Relaxed surfaces of NiRhSi2 (Pmc21)

Miller indices refer to the conventional cell with roughly a = 3.3 Å, b = 5.9 Å, c = 5.3 Å. A slab's termination, or an adsorbate's site, needn't be the most stable one. Unless it was free, the lattice is the bulk crystal's, which may come from another functional.

A (110) slab (8 Ni, 8 Rh and 16 Si atoms), relaxed in r2SCAN:
32
Lattice="5.4189 0 0 0 6.7899 0 0 0 24.5407" pbc="T T F"
Si 4.455 3.132 7.461
Si 3.674 6.578 7.462
Rh 2.681 4.513 7.989
Ni 5.382 1.159 8.058
Ni 2.806 1.72 8.259
Rh 5.349 5.184 8.31
Si 1.034 3.058 8.879
Si 1.674 6.619 8.902
Si 4.424 1.678 10.023
Si 3.662 5.144 10.029
Ni 0.001 6.534 10.74
Rh 2.673 3.051 10.765
Ni 2.703 0.256 10.965
Rh 5.384 3.739 11.031
Si 0.973 1.62 11.712
Si 1.707 5.144 11.781
Si 4.417 0.177 12.76
Si 3.682 3.701 12.829
Rh 2.674 1.582 13.51
Ni 5.412 5.065 13.576
Rh 5.383 2.27 13.776
Ni 2.711 5.577 13.8
Si 0.952 0.177 14.512
Si 1.714 3.642 14.518
Si 4.384 5.491 15.639
Si 3.744 2.263 15.662
Rh 2.64 0.137 16.23
Ni 0.097 3.601 16.282
Ni 2.673 4.162 16.482
Rh 5.39 0.808 16.552
Si 1.745 2.189 17.08
Si 0.964 5.533 17.078

A (110) slab with H2O added as an adsorbate (2 H, 16 Ni, 1 O, 16 Rh and 32 Si atoms), relaxed in r2SCAN with the first 32 atoms held:
67
Lattice="5.4189 6.7899 0 -5.4189 6.7899 0 0 0 24.5407" pbc="T T F"
Si -0.964 3.132 6.211
Si -1.745 6.578 6.212
Si 3.674 6.578 6.212
Si -0.964 9.922 6.211
Rh -2.738 4.513 6.739
Rh 2.681 4.513 6.739
Ni -0.037 1.159 6.808
Ni -0.037 7.949 6.808
Ni -2.613 8.51 7.009
Ni 2.806 8.51 7.009
Rh -0.07 5.184 7.06
Rh -0.07 11.974 7.06
Si 1.034 3.058 7.629
Si 1.034 9.848 7.629
Si -3.745 6.619 7.652
Si 1.674 6.619 7.652
Si -0.995 1.678 8.773
Si -1.757 5.144 8.779
Si 3.662 5.144 8.779
Si -0.995 8.468 8.773
Ni 0.001 6.534 9.49
Rh -2.745 9.841 9.515
Rh 2.673 9.841 9.515
Ni 0.001 13.324 9.49
Ni -2.716 7.046 9.715
Ni 2.703 7.046 9.715
Rh -0.035 3.739 9.781
Rh -0.035 10.529 9.781
Si 0.973 1.62 10.462
Si -3.712 5.144 10.531
Si 1.707 5.144 10.531
Si 0.973 8.41 10.462
Si -1 6.975 11.51
Si 4.411 6.973 11.504
Si -1.735 3.71 11.576
Si -1.74 10.498 11.58
Ni -0.008 5.075 12.332
Rh -2.744 8.376 12.267
Rh 2.672 8.378 12.252
Ni -0.008 11.861 12.322
Rh -0.038 2.28 12.524
Ni -2.702 5.588 12.542
Rh -0.037 9.066 12.524
Ni 2.708 5.588 12.553
Si -4.458 6.973 13.236
Si 1.709 3.657 13.267
Si 0.95 6.978 13.265
Si 1.714 10.442 13.253
Si -1.696 2.304 14.404
Si -1.044 5.52 14.398
Si 4.387 5.52 14.383
Si -1.682 9.067 14.407
Ni 0.093 3.631 15.028
Rh -2.791 6.959 14.995
Rh 2.643 6.956 14.989
Ni 0.083 10.412 14.999
Rh -0.037 0.847 15.245
Ni -2.771 4.196 15.226
Ni 2.675 4.184 15.232
Rh -0.028 7.624 15.306
Si 1.734 2.206 15.832
Si 0.967 5.561 15.838
Si 1.733 9.021 15.838
Si 0.945 12.353 15.856
H -0.136 11.299 17.745
O 0.253 12.191 17.705
H -0.494 12.82 17.709

A (110) slab with NH3 added as an adsorbate (3 H, 1 N, 16 Ni, 16 Rh and 32 Si atoms), relaxed in r2SCAN with the first 32 atoms held:
68
Lattice="5.4189 6.7899 0 -5.4189 6.7899 0 0 0 24.5407" pbc="T T F"
Si -0.964 3.132 6.211
Si -1.745 6.578 6.212
Si 3.674 6.578 6.212
Si -0.964 9.922 6.211
Rh -2.738 4.513 6.739
Rh 2.681 4.513 6.739
Ni -0.037 1.159 6.808
Ni -0.037 7.949 6.808
Ni -2.613 8.51 7.009
Ni 2.806 8.51 7.009
Rh -0.07 5.184 7.06
Rh -0.07 11.974 7.06
Si 1.034 3.058 7.629
Si 1.034 9.848 7.629
Si -3.745 6.619 7.652
Si 1.674 6.619 7.652
Si -0.995 1.678 8.773
Si -1.757 5.144 8.779
Si 3.662 5.144 8.779
Si -0.995 8.468 8.773
Ni 0.001 6.534 9.49
Rh -2.745 9.841 9.515
Rh 2.673 9.841 9.515
Ni 0.001 13.324 9.49
Ni -2.716 7.046 9.715
Ni 2.703 7.046 9.715
Rh -0.035 3.739 9.781
Rh -0.035 10.529 9.781
Si 0.973 1.62 10.462
Si -3.712 5.144 10.531
Si 1.707 5.144 10.531
Si 0.973 8.41 10.462
Si -1.001 6.979 11.509
Si 4.412 6.974 11.504
Si -1.736 3.714 11.575
Si -1.739 10.501 11.58
Rh 2.672 8.381 12.249
Ni -0.01 5.079 12.326
Rh -2.744 8.38 12.269
Ni -0.008 11.862 12.325
Rh -0.038 2.286 12.521
Ni -2.703 5.591 12.54
Ni 2.709 5.591 12.549
Rh -0.037 9.066 12.525
Si -4.458 6.976 13.231
Si 1.706 3.663 13.267
Si 0.951 6.978 13.258
Si 1.712 10.445 13.254
Si -1.701 2.316 14.402
Si -1.039 5.535 14.397
Si 4.394 5.53 14.393
Si -1.684 9.08 14.407
Ni 0.092 3.644 15.029
Rh -2.789 6.971 14.99
Rh 2.643 6.968 14.969
Ni 0.086 10.423 14.988
Rh -0.037 0.863 15.227
Ni -2.763 4.209 15.217
Ni 2.671 4.197 15.229
Rh -0.023 7.641 15.292
Si 1.733 2.213 15.838
Si 0.969 5.579 15.843
Si 1.739 9.039 15.859
Si 0.946 12.359 15.87
N 0.431 12.254 17.757
H -0.58 12.374 17.796
H 0.675 11.347 18.15
H -4.55 6.206 18.298
